Relaxed structures: Pnma TiSi(110) on Pnma YAlO3(100)

1 cell of TiSi(110) on 1 of YAlO3(100), with [001] along [001]; the film is strained by +3.6% and −1.1% in the plane and −0.5% along its normal. The learned potential PET-MAD placed the film on the substrate, for up to three pairs of terminations. DFT then relaxed up to 6 Å on each side of the interface, with the rest of the substrate held and the rest of the film rigid, and the same atoms of each slab alone.

The interface (14 Al, 42 O, 16 Si, 16 Ti and 14 Y atoms), relaxed in r2SCAN+rVV10:
102
Lattice="5.168 0 0 0 7.3587 0 0 0 44.8" pbc="T T F"
O 3.519 0.122 7.078
O 3.518 3.56 7.076
Y 2.726 5.521 7.731
O 0.43 1.84 7.798
O 4.953 5.519 8.003
Al 5.046 0.093 8.079
Al 5.045 3.587 8.078
Y 2.62 1.843 8.158
O 1.501 3.975 9.036
O 1.502 7.061 9.037
O 4.131 0.306 9.635
O 4.129 3.371 9.633
Y 0.118 5.519 10.346
O 2.152 1.84 10.525
Al 2.581 0.017 10.635
Al 2.581 3.662 10.636
O 3.006 5.519 10.719
Y 5.117 1.84 10.963
O 1.078 4.005 11.758
O 1.078 7.032 11.759
O 3.65 0.322 12.218
O 3.65 3.357 12.218
Y 2.523 5.519 13.039
O 0.429 1.84 13.204
Al 0 0 13.315
Al 0 3.679 13.315
O 4.739 5.519 13.427
Y 2.645 1.84 13.592
O 1.518 4.001 14.413
O 1.518 7.037 14.413
O 4.102 0.322 14.872
O 4.102 3.357 14.872
Y 0.061 5.519 15.693
O 2.155 1.84 15.858
Al 2.584 0 15.97
Al 2.584 3.679 15.97
O 3.013 5.519 16.081
Y 5.107 1.84 16.246
O 1.066 4.001 17.067
O 1.066 7.037 17.067
O 3.65 0.322 17.526
O 3.65 3.357 17.526
Y 2.523 5.519 18.347
O 0.429 1.84 18.512
Al 0 0 18.624
Al 0 3.679 18.624
O 4.739 5.519 18.735
Y 2.645 1.84 18.9
O 1.536 4.003 19.707
O 1.523 7.037 19.721
O 4.101 0.309 20.197
O 4.112 3.355 20.206
Y 0.069 5.532 20.958
O 2.167 1.836 21.165
Al 2.589 0.006 21.317
Al 2.591 3.676 21.302
O 3.04 5.521 21.416
Y 5.107 1.8 21.567
O 1.041 4.02 22.306
O 1.044 7.026 22.357
O 3.658 0.315 22.942
O 3.608 3.362 22.943
Y 2.556 5.576 23.693
O 0.402 1.863 23.799
Al 0.048 3.689 23.775
Al 0.094 0.009 23.965
O 4.768 5.497 24.158
Y 2.608 1.833 24.492
O 1.429 3.898 24.917
O 1.689 7.192 24.902
Ti 4.705 5.301 26.241
Si 2.206 4.326 26.419
Si 4.467 0.446 26.576
Ti 2.04 6.932 26.979
Si 0.919 1.854 27.731
Ti 3.444 2.511 27.701
Si 3.498 4.951 28.363
Ti 0.858 4.252 28.665
Ti 4.703 7.056 29.111
Si 2.026 6.362 29.543
Si 4.699 2.126 29.822
Ti 2.152 1.438 30.178
Ti 3.436 4.218 30.747
Si 0.946 3.52 31.111
Si 3.516 6.698 31.403
Ti 0.86 5.977 31.803
Ti 4.727 1.437 32.294
Si 2.052 0.723 32.694
Si 4.641 3.878 32.968
Ti 2.151 3.178 33.339
Ti 3.443 5.953 33.886
Si 0.911 5.252 34.267
Si 3.555 1.04 34.497
Ti 0.857 0.323 34.946
Ti 4.741 3.12 35.407
Si 2.098 2.432 35.757
Si 4.676 5.51 36.322
Ti 2.146 4.867 36.44
Ti 3.424 0.338 36.888
Si 0.946 6.962 37.515
Ti 0.755 2.078 37.782
Si 3.329 2.81 37.753

The strained slab of Pnma TiSi(110) alone (16 Si and 16 Ti atoms), relaxed in r2SCAN+rVV10:
32
Lattice="5.168 0 0 0 7.3587 0 0 0 25.6" pbc="T T F"
Ti 4.984 5.221 7.033
Si 2.42 4.477 7.068
Si 4.779 0.327 7.314
Ti 2.319 6.949 7.918
Ti 3.577 2.432 8.373
Si 1.054 1.778 8.502
Si 3.635 4.87 9.067
Ti 0.988 4.188 9.386
Ti 4.883 6.964 9.894
Si 2.204 6.268 10.333
Si 4.841 2.055 10.557
Ti 2.313 1.369 10.947
Ti 3.593 4.144 11.48
Si 1.097 3.45 11.847
Si 3.682 6.618 12.167
Ti 1.012 5.902 12.554
Ti 4.879 1.362 13.045
Si 2.204 0.648 13.444
Si 4.793 3.803 13.719
Ti 2.303 3.103 14.09
Ti 3.595 5.877 14.637
Si 1.063 5.177 15.018
Si 3.707 0.965 15.248
Ti 1.009 0.248 15.697
Ti 4.893 3.045 16.157
Si 2.25 2.356 16.508
Si 4.828 5.434 17.073
Ti 2.298 4.792 17.191
Ti 3.576 0.263 17.639
Si 1.098 6.886 18.266
Ti 0.907 2.002 18.533
Si 3.481 2.734 18.504

The interface (14 Al, 42 O, 16 Si, 16 Ti and 14 Y atoms), relaxed in r2SCAN+rVV10:
102
Lattice="5.168 0 0 0 7.3587 0 0 0 44.8" pbc="T T F"
O 3.519 0.122 6.748
O 3.518 3.56 6.746
Y 2.726 5.521 7.401
O 0.43 1.84 7.468
Al 5.046 0.093 7.749
Al 5.045 3.587 7.748
O 4.953 5.519 7.673
Y 2.62 1.843 7.828
O 1.501 3.975 8.706
O 1.502 7.061 8.707
O 4.131 0.306 9.305
O 4.129 3.371 9.303
Y 0.118 5.519 10.016
O 2.152 1.84 10.195
Al 2.581 0.017 10.305
Al 2.581 3.662 10.306
O 3.006 5.519 10.389
Y 5.117 1.84 10.633
O 1.078 4.005 11.428
O 1.078 7.032 11.429
O 3.65 0.322 11.888
O 3.65 3.357 11.888
Y 2.523 5.519 12.709
O 0.429 1.84 12.874
Al 0 0 12.986
Al 0 3.679 12.986
O 4.739 5.519 13.097
Y 2.645 1.84 13.262
O 1.518 4.001 14.084
O 1.518 7.037 14.084
O 4.102 0.322 14.542
O 4.102 3.357 14.542
Y 0.061 5.519 15.363
O 2.155 1.84 15.529
Al 2.584 0 15.64
Al 2.584 3.679 15.64
O 3.013 5.519 15.751
Y 5.107 1.84 15.916
O 1.066 4.001 16.738
O 1.066 7.037 16.738
O 3.65 0.322 17.196
O 3.65 3.357 17.196
Y 2.523 5.519 18.017
O 0.429 1.84 18.183
Al 0 0 18.294
Al 0 3.679 18.294
O 4.739 5.519 18.405
Y 2.645 1.84 18.57
O 1.525 3.997 19.383
O 1.532 7.036 19.371
O 4.115 0.318 19.888
O 4.102 3.369 19.863
Y 0.058 5.499 20.658
O 2.168 1.83 20.82
Al 2.58 0.004 20.938
Al 2.582 3.665 20.975
O 3.016 5.524 21.076
Y 5.11 1.876 21.242
O 1.041 3.973 21.993
O 1.069 7.043 21.976
O 3.619 3.324 22.572
O 3.599 0.327 22.673
Y 2.573 5.546 23.337
O 0.414 1.812 23.464
Al 0.072 7.283 23.461
Al 0.032 3.724 23.578
O 4.75 5.524 23.584
Y 2.56 1.829 24.092
O 1.659 3.919 24.54
O 1.404 7.128 24.687
Si 4.405 3.165 26.051
Ti 2.047 4.155 26.397
Ti 1.047 6.905 26.601
Si 3.535 6.203 26.925
Si 0.861 1.97 27.313
Ti 3.438 1.355 27.746
Ti 4.733 4.15 28.368
Si 2.214 3.368 28.751
Si 4.84 6.606 28.897
Ti 2.183 5.867 29.312
Ti 0.85 1.318 29.825
Si 3.373 0.613 30.217
Si 0.782 3.785 30.564
Ti 3.468 3.07 30.942
Ti 4.759 5.89 31.413
Si 2.262 5.175 31.813
Si 4.845 0.982 32.1
Ti 2.171 0.266 32.499
Ti 0.881 3.063 32.968
Si 3.363 2.347 33.373
Si 0.767 5.505 33.647
Ti 3.451 4.784 34.092
Ti 4.747 0.235 34.56
Si 2.214 6.885 34.917
Si 4.841 2.7 35.216
Ti 2.167 1.97 35.614
Ti 0.921 4.737 36.048
Si 3.469 4.03 36.683
Ti 3.492 6.559 37.026
Si 0.87 7.098 36.982
Ti 4.761 1.844 37.545
Si 2.189 1.318 38.13

The strained slab of Pnma TiSi(110) alone (16 Si and 16 Ti atoms), relaxed in r2SCAN+rVV10:
32
Lattice="5.168 0 0 0 7.3587 0 0 0 25.6" pbc="T T F"
Si 4.797 4.729 6.606
Ti 2.188 4.182 7.182
Si 3.462 6.304 7.733
Ti 0.93 6.83 7.698
Si 0.883 1.996 8.059
Ti 3.5 1.294 8.675
Ti 4.752 4.066 9.109
Si 2.261 3.337 9.516
Si 4.804 6.524 9.808
Ti 2.17 5.817 10.164
Ti 0.884 1.263 10.652
Si 3.379 0.549 11.099
Si 0.806 3.729 11.359
Ti 3.483 3.015 11.761
Ti 4.778 5.825 12.258
Si 2.281 5.111 12.658
Si 4.864 0.917 12.944
Ti 2.19 0.202 13.344
Ti 0.9 2.999 13.813
Si 3.382 2.283 14.217
Si 0.786 5.44 14.492
Ti 3.47 4.719 14.937
Ti 4.765 0.17 15.404
Si 2.232 6.82 15.762
Si 4.86 2.636 16.061
Ti 2.186 1.906 16.459
Ti 0.94 4.672 16.893
Si 3.488 3.965 17.528
Si 0.889 7.033 17.826
Ti 3.511 6.495 17.871
Ti 4.78 1.779 18.39
Si 2.208 1.253 18.974
